Relaxed structures: I41/a CaWO4(112) on R-3m BaGeF6(10-10)

1 cell of CaWO4(112) on 1 of BaGeF6(10-10), with [11-1] along [0001]; the film is strained by +4.8% and −1.5% in the plane and −0.9% along its normal. The learned potential PET-MAD placed the film on the substrate, for up to three pairs of terminations. DFT then relaxed up to 6 Å on each side of the interface, with the rest of the substrate held and the rest of the film rigid, and the same atoms of each slab alone.

The interface (9 Ba, 12 Ca, 54 F, 9 Ge, 48 O and 12 W atoms), relaxed in r2SCAN+rVV10:
144
Lattice="7.0581 0 0 0 7.2708 0 0 0 51.84" pbc="T T F"
F 4.658 -0.001 6.65
F 6.936 1.235 7.327
F 6.95 6.05 7.321
Ge 5.839 0.001 7.993
Ba 2.263 0.004 8.189
F 4.759 1.268 8.766
F 0.053 3.642 8.794
F 4.768 5.995 8.761
F 2.269 2.406 9.351
F 2.269 4.872 9.356
F 6.872 0.002 9.514
Ge 1.195 3.638 10.14
Ba 4.772 3.637 10.184
F 2.435 0.002 10.879
F 0.179 2.378 10.941
F 0.178 4.895 10.944
F 2.341 3.635 11.533
F 4.593 1.245 11.586
F 4.596 6.026 11.583
Ba 7.042 0.003 12.273
Ge 3.525 7.27 12.323
F 2.45 1.254 13.039
F 4.803 3.635 12.966
F 2.45 6.017 13.039
F 6.961 2.381 13.69
F 6.961 4.889 13.69
F 4.608 0 13.762
Ba 2.353 3.635 14.414
Ge 5.882 3.635 14.414
F 0.098 0 15.065
F 4.803 2.381 15.137
F 4.803 4.889 15.137
F 2.255 1.254 15.788
F 2.255 6.017 15.788
F 6.961 3.635 15.861
Ge 1.176 0 16.512
Ba 4.705 0 16.512
F 0.098 1.254 17.236
F 2.45 3.635 17.163
F 0.098 6.017 17.236
F 4.608 2.381 17.887
F 4.608 4.889 17.887
F 2.255 0 17.96
Ba 0 3.635 18.611
Ge 3.529 3.635 18.611
F 4.803 0 19.262
F 2.45 2.381 19.335
F 2.45 4.889 19.335
F 6.961 1.254 19.986
F 6.961 6.017 19.986
F 4.608 3.635 20.059
Ba 2.365 0.015 20.696
Ge 5.885 7.265 20.701
F 4.808 6.012 21.411
F 4.834 1.241 21.46
F 0.054 3.724 21.5
F 2.226 2.471 21.974
F 6.978 7.235 22.145
F 2.209 4.985 22.219
Ge 1.203 3.636 22.887
Ba 4.703 3.664 22.928
F 2.494 0.271 23.456
F 0.135 2.342 23.585
F 0.131 4.827 23.754
F 4.684 6.141 24.068
F 2.337 3.494 24.235
F 4.628 1.359 24.259
Ba 0.1 7.248 24.805
Ge 3.579 0.046 24.869
F 2.509 5.997 25.368
F 2.535 1.144 25.878
O 5.156 3.484 26.248
F 4.779 7.263 26.253
O 1.298 3.692 27.242
O 0.846 6.592 27.585
O 3.58 5.294 27.742
W 5.289 3.224 27.956
Ca 1.714 1.554 28.111
O 6.348 1.761 28.125
W 1.852 5.136 28.072
Ca 5.316 6.779 28.356
O 3.728 2.69 28.707
O 6.048 4.647 28.804
O 3.1 0.002 29.42
O 1.727 4.779 29.841
O 1.325 1.79 30.447
O 6.143 7.26 30.41
O 5.698 2.842 30.913
Ca 3.205 3.239 31.082
Ca 6.737 5.029 31.122
W 6.782 1.46 31.191
W 3.1 6.872 31.16
O 4.179 5.455 31.324
O 1.49 6.559 31.893
O 3.792 1.041 31.957
O 0.999 3.521 32.437
O 6.725 1.085 32.937
O 3.94 3.622 33.422
O 6.258 5.352 33.505
O 3.534 6.428 33.985
Ca 4.567 1.4 34.208
W 0.968 3.194 34.205
W 4.632 5.048 34.23
Ca 1.034 6.839 34.228
O 2.063 1.812 34.455
O 6.401 2.889 34.93
O 1.657 4.617 35.018
O 5.934 7.157 35.498
O 4.602 4.72 35.998
O 1.817 7.258 36.483
O 4.135 1.717 36.565
O 1.411 2.792 37.045
W 2.509 1.412 37.291
Ca 5.968 3.203 37.288
Ca 2.444 5.035 37.268
W 5.903 6.829 37.266
O 6.998 5.448 37.515
O 4.278 6.524 37.99
O 6.592 0.982 38.079
O 3.81 3.521 38.558
O 2.479 1.085 39.058
O 6.752 3.575 39.539
O 1.979 5.31 39.623
O 6.342 6.428 40.166
W 3.791 3.172 40.311
Ca 0.299 1.357 40.378
W 0.361 5.014 40.357
Ca 3.798 6.845 40.377
O 4.866 1.78 40.576
O 2.202 2.799 41.05
O 4.408 4.64 41.112
O 1.66 7.048 41.663
O 0.333 4.564 42.087
O 6.894 1.834 42.741
O 4.537 7.217 42.655
O 4.247 2.903 43.297
Ca 1.859 3.041 43.316
Ca 5.114 5.114 43.273
W 5.277 1.413 43.441
W 1.604 6.694 43.443
O 2.666 5.27 43.809
O 7.016 6.34 44.004
O 2.159 0.9 44.236
O 5.459 1.179 45.125

The strained slab of I41/a CaWO4(112) alone (12 Ca, 48 O and 12 W atoms), relaxed in r2SCAN+rVV10:
72
Lattice="7.0581 0 0 0 7.2708 0 0 0 32" pbc="T T F"
O 5.125 3.436 6.645
O 1.354 3.753 7.53
O 3.579 5.552 7.752
O 0.871 6.633 7.948
W 5.308 3.224 8.332
W 1.934 5.217 8.325
Ca 1.67 1.599 8.432
O 6.346 1.741 8.488
Ca 5.478 6.794 8.466
O 3.688 2.803 9.022
O 6.046 4.701 9.103
O 3.178 0.059 9.658
O 1.877 4.863 10.102
O 6.157 7.262 10.639
O 1.329 1.823 10.702
O 5.716 2.857 11.155
W 6.787 1.46 11.434
Ca 3.221 3.272 11.383
Ca 6.779 5.064 11.382
W 3.152 6.891 11.393
O 4.229 5.479 11.601
O 1.532 6.606 12.127
O 3.834 1.057 12.206
O 1.038 3.552 12.688
O 6.765 1.116 13.188
O 3.98 3.653 13.673
O 6.298 5.383 13.756
O 3.574 6.458 14.236
Ca 4.607 1.431 14.458
W 1.008 3.224 14.456
W 4.672 5.078 14.481
Ca 1.073 6.869 14.479
O 2.103 1.843 14.706
O 6.441 2.919 15.181
O 1.697 4.648 15.269
O 5.973 7.187 15.749
O 4.642 4.751 16.249
O 1.857 0.017 16.733
O 4.175 1.747 16.816
O 1.451 2.823 17.296
W 2.549 1.443 17.542
Ca 6.008 3.234 17.539
Ca 2.483 5.066 17.519
W 5.943 6.86 17.517
O 7.038 5.478 17.766
O 4.317 6.555 18.241
O 6.632 1.013 18.33
O 3.85 3.552 18.809
O 2.519 1.116 19.309
O 6.792 3.605 19.79
O 2.019 5.34 19.874
O 6.382 6.458 20.416
Ca 0.339 1.387 20.629
W 3.831 3.202 20.561
W 0.401 5.045 20.608
Ca 3.837 6.876 20.628
O 4.906 1.811 20.827
O 2.241 2.83 21.301
O 4.448 4.67 21.363
O 1.7 7.078 21.914
O 0.373 4.594 22.338
O 4.577 7.248 22.906
O 6.934 1.864 22.992
O 4.287 2.934 23.548
Ca 5.154 5.145 23.524
Ca 1.899 3.071 23.567
W 5.317 1.444 23.692
W 1.644 6.724 23.694
O 2.706 5.301 24.06
O 7.056 6.371 24.255
O 2.199 0.93 24.487
O 5.499 1.209 25.376
